Relaxed surfaces of SrFeSbO5 (C2/c)

Miller indices refer to the conventional cell with roughly a = 7.0 Å, b = 9.5 Å, c = 7.5 Å, beta = 114.3°. A slab's termination, or an adsorbate's site, needn't be the most stable one. Unless it was free, the lattice is the bulk crystal's, which may come from another functional.

A (100) slab (8 Fe, 40 O, 8 Sb and 8 Sr atoms), relaxed in r2SCAN:
64
Lattice="7.3968 0 0 0 9.3844 0 0 0 27.3895" pbc="T T F"
O 6.791 0.629 8.009
O 3.092 8.755 8.009
O 1.959 2.788 8.331
O 5.657 6.597 8.331
Sr 4.396 1.393 8.718
O 4.221 4.087 8.671
O 0.523 5.298 8.671
Sr 0.697 7.992 8.718
Fe 0.414 1.756 8.91
Fe 4.112 7.628 8.91
Sb 2.298 4.491 9.126
Sb 5.996 4.893 9.126
O 6.514 3.061 9.513
O 2.816 6.324 9.513
O 1.16 0.632 10.247
O 4.858 8.753 10.247
O 2.038 4.08 10.988
O 5.736 5.305 10.988
O 4.225 1.854 11.395
O 0.526 7.531 11.395
Sb 4.66 0.019 12.077
O 6.512 0.675 12.134
Sr 6.627 3.138 12.106
Sr 2.929 6.246 12.106
O 2.814 8.71 12.134
Sb 0.961 9.365 12.077
Fe 2.865 2.846 12.196
Fe 6.564 6.538 12.196
O 1.45 1.797 12.796
O 5.149 7.588 12.796
O 3.566 4.065 13.416
O 7.265 5.319 13.416
O 4.398 0.627 13.972
O 0.699 8.758 13.972
O 6.514 2.896 14.592
O 2.816 6.489 14.592
Fe 5.099 1.846 15.192
Fe 1.4 7.538 15.192
Sr 1.336 1.554 15.282
O 1.452 4.018 15.255
Sb 3.305 4.673 15.312
Sb 7.003 4.711 15.312
O 5.15 5.367 15.255
Sr 5.035 7.831 15.282
O 3.739 2.839 15.994
O 0.041 6.545 15.994
O 5.926 0.613 16.4
O 2.228 8.772 16.4
O 6.805 4.06 17.142
O 3.106 5.324 17.142
O 1.45 1.631 17.875
O 5.148 7.753 17.875
Sb 5.666 0.201 18.262
Sb 1.967 9.184 18.262
Fe 0.153 2.936 18.478
Fe 3.851 6.449 18.478
O 3.742 0.606 18.717
Sr 3.568 3.3 18.672
Sr 7.267 6.084 18.672
O 0.044 8.778 18.717
O 6.005 1.903 19.058
O 2.307 7.481 19.058
O 1.173 4.061 19.381
O 4.871 5.323 19.381

A (10-2) slab (12 Fe, 60 O, 12 Sb and 12 Sr atoms), relaxed in r2SCAN:
96
Lattice="9.3844 0 0 0 12.7819 0 0 0 25.5349" pbc="T T F"
O 1.716 0.073 7.747
O 0.421 2.591 7.694
O 7.668 6.464 7.747
O 8.963 8.982 7.694
Sr 7.542 3.99 8.025
Sr 1.842 10.381 8.025
O 5.18 3.655 8.158
O 0.702 5.289 8.196
O 4.204 10.045 8.158
O 8.682 11.68 8.196
Sb 0.048 0.735 8.324
Fe 1.68 3.783 8.28
Sb 9.336 7.126 8.324
Fe 7.704 10.174 8.28
O 7.63 1.422 8.57
O 1.755 7.813 8.57
O 4.109 5.896 9.601
O 5.275 12.287 9.601
O 2.755 3.347 9.655
O 6.629 9.738 9.655
Sb 4.702 4.014 9.942
Sb 4.682 10.405 9.942
Fe 6.466 0.873 9.963
Fe 2.918 7.264 9.963
O 0.679 0.768 10.129
Sr 3.169 0.823 10.074
Sr 6.215 7.214 10.074
O 8.706 7.159 10.129
O 6.573 4.728 10.342
O 2.811 11.119 10.342
O 5.263 2.171 10.59
O 4.121 8.562 10.59
O 8.884 2.978 11.401
O 0.5 9.369 11.401
O 7.578 0.435 11.457
O 1.806 6.826 11.457
O 4.024 4.282 11.793
Fe 7.656 4.332 11.817
Fe 1.728 10.723 11.817
O 5.361 10.673 11.793
Sb 0.01 1.128 11.942
Sb 9.374 7.519 11.942
Sr 1.569 4.306 12.069
Sr 7.816 10.697 12.069
O 1.859 1.795 12.27
O 7.526 8.186 12.27
O 8.827 5.667 12.433
O 0.557 12.058 12.433
O 4.135 0.041 13.106
O 5.25 6.432 13.106
O 6.551 3.914 13.269
O 2.833 10.305 13.269
Sr 6.261 1.403 13.469
Sr 3.124 7.794 13.469
Sb 4.702 4.581 13.597
Sb 4.682 10.972 13.597
Fe 2.964 1.377 13.722
O 8.716 1.428 13.745
O 0.669 7.819 13.745
Fe 6.421 7.768 13.722
O 4.192 2.731 14.136
O 2.886 5.274 14.081
O 5.192 9.122 14.136
O 6.498 11.665 14.081
O 0.57 3.538 14.948
O 8.814 9.929 14.948
O 1.881 0.981 15.198
O 7.503 7.372 15.198
O 5.371 4.94 15.41
O 4.014 11.331 15.41
Sr 7.861 4.886 15.465
Sr 1.524 11.277 15.465
Sb 0.01 1.695 15.597
Fe 1.774 4.836 15.575
Sb 9.375 8.086 15.597
Fe 7.61 11.227 15.575
O 7.447 2.362 15.883
O 0.583 6.203 15.938
O 1.937 8.753 15.883
O 8.801 12.594 15.938
O 2.937 4.287 16.968
O 6.447 10.677 16.968
Sb 4.74 4.974 17.214
Sb 4.644 11.365 17.214
O 5.394 0.42 17.345
Fe 6.372 1.926 17.259
O 3.99 6.811 17.345
Fe 3.012 8.317 17.259
O 0.487 2.055 17.381
O 8.897 8.446 17.381
Sr 2.849 1.719 17.514
Sr 6.536 8.11 17.514
O 5.113 3.118 17.845
O 6.409 5.635 17.791
O 4.271 9.509 17.845
O 2.975 12.026 17.791

A (110) slab (8 Fe, 40 O, 8 Sb and 8 Sr atoms), relaxed in r2SCAN with the first 24 atoms held:
64
Lattice="7.3968 0 0 2.7326 11.3127 0 0 0 25.7792" pbc="T T F"
Fe 4.181 4.569 10.986
Fe 5.548 10.225 10.986
Sr 7.88 4.72 11.088
Sr 9.246 10.377 11.088
O 5.818 1.522 11.228
O 7.184 7.179 11.228
O 4.877 4.863 12.698
O 6.243 10.519 12.698
Sr 2.815 1.665 12.839
Sr 4.181 7.321 12.839
Fe 6.513 1.816 12.941
Fe 7.88 7.473 12.941
O 7.904 3.069 13.042
O 9.27 8.726 13.042
O 7.209 0.119 13.313
O 8.575 5.775 13.313
O 5.123 2.382 14.063
O 6.489 8.038 14.063
O 2.815 3.714 14.218
O 4.181 9.37 14.218
Sb 4.664 4.257 14.584
Sb 8.363 4.257 14.584
Sb 6.031 9.913 14.584
Sb 9.729 9.913 14.584
O 1.945 1.287 7.579
O 3.311 6.944 7.579
O 2.848 3.92 8.119
O 4.214 9.576 8.119
Fe 2.432 5.618 8.426
Fe 3.798 11.274 8.427
O 4.378 1.726 8.795
O 5.745 7.383 8.796
O 6.736 0.418 8.926
O 8.102 6.075 8.926
Sb 2.524 2.314 9.088
Sb 3.891 7.97 9.088
Sb 6.111 2.178 9.451
O 7.959 2.844 9.5
Sb 7.478 7.834 9.451
O 9.326 8.5 9.5
O 5.677 4.002 10.033
O 7.043 9.659 10.033
O 2.088 0.518 10.234
O 3.454 6.174 10.234
O 2.846 3.247 10.861
O 4.212 8.904 10.861
O 6.525 4.833 14.934
O 7.891 10.489 14.934
O 2.818 0.486 15.007
O 4.184 6.143 15.007
O 0.845 2.818 15.937
O 2.211 8.474 15.937
Fe 1.5 1.08 16.217
O 1.443 5.461 16.188
Fe 2.867 6.736 16.217
O 2.81 11.117 16.188
Sr 4.886 1.196 16.284
Sr 6.252 6.853 16.284
O 4.49 3.637 16.427
O 5.856 9.293 16.427
Sr 2.503 3.73 17.599
Sr 3.869 9.386 17.599
O 2.548 1.332 17.696
O 3.914 6.989 17.696

A (011) slab (8 Fe, 40 O, 8 Sb and 8 Sr atoms), relaxed in r2SCAN:
64
Lattice="6.8832 0 0 -2.9365 11.5826 0 0 0 25.9093" pbc="T T F"
O 5.335 0.782 7.778
O 1.709 3.903 8.056
O 4.133 5.461 8.315
Sr 0.459 1.744 8.496
Sr -0.094 5.586 8.647
O -1.321 7.682 8.568
O 0.176 10.276 8.758
Sb 3.421 3.748 8.902
Fe 4.187 0.329 9.003
O 3.039 1.869 9.32
Fe 3.738 7.018 9.338
O 3.492 8.908 9.326
Sb -1.503 9.488 9.272
O 5.379 3.434 9.411
O 1.835 6.695 9.811
O -2.206 11.245 9.793
O 2.964 4.236 10.714
O 4.983 0.105 10.803
Sr 1.521 9.176 10.9
O -0.893 8.894 10.994
O 0.346 1.951 11.104
Fe -0.815 3.398 11.178
O 0.203 4.957 11.172
Sb 1.976 5.739 11.532
O 3.852 6.716 11.451
Sb 6.792 0.052 11.59
Sr 2.777 2.186 11.99
Fe 4.703 8.307 12.161
O 1.772 0.023 12.273
O 3.563 9.782 12.25
O 1.298 7.25 12.524
O 5.041 3.104 12.733
O 2.347 4.675 13.179
O 6.09 0.529 13.388
O -1.266 7.756 13.64
O 0.89 9.579 13.663
Fe -0.25 11.053 13.751
Sr 4.61 5.594 13.924
Sb 0.597 7.727 14.323
Sb 5.412 2.04 14.38
O 3.536 1.063 14.46
O 0.301 2.822 14.74
Fe 1.319 4.381 14.735
O 0.158 5.827 14.808
O -1.537 10.466 14.918
Sr 2.932 10.186 15.014
O 2.406 7.673 15.109
O 4.423 3.543 15.198
O 5.553 1.083 16.101
O -0.225 8.116 16.12
O 2.009 4.345 16.501
Fe 3.65 0.761 16.574
O 4.349 5.909 16.592
Sb -0.928 9.873 16.64
O 0.96 10.453 16.586
Fe 3.201 7.449 16.91
Sb 3.967 4.03 17.01
O 4.275 9.085 17.154
O 1.826 0.096 17.344
Sr 0.598 2.192 17.265
Sr 0.046 6.034 17.417
O 3.254 2.317 17.597
O 5.68 3.875 17.856
O 2.053 6.996 18.135
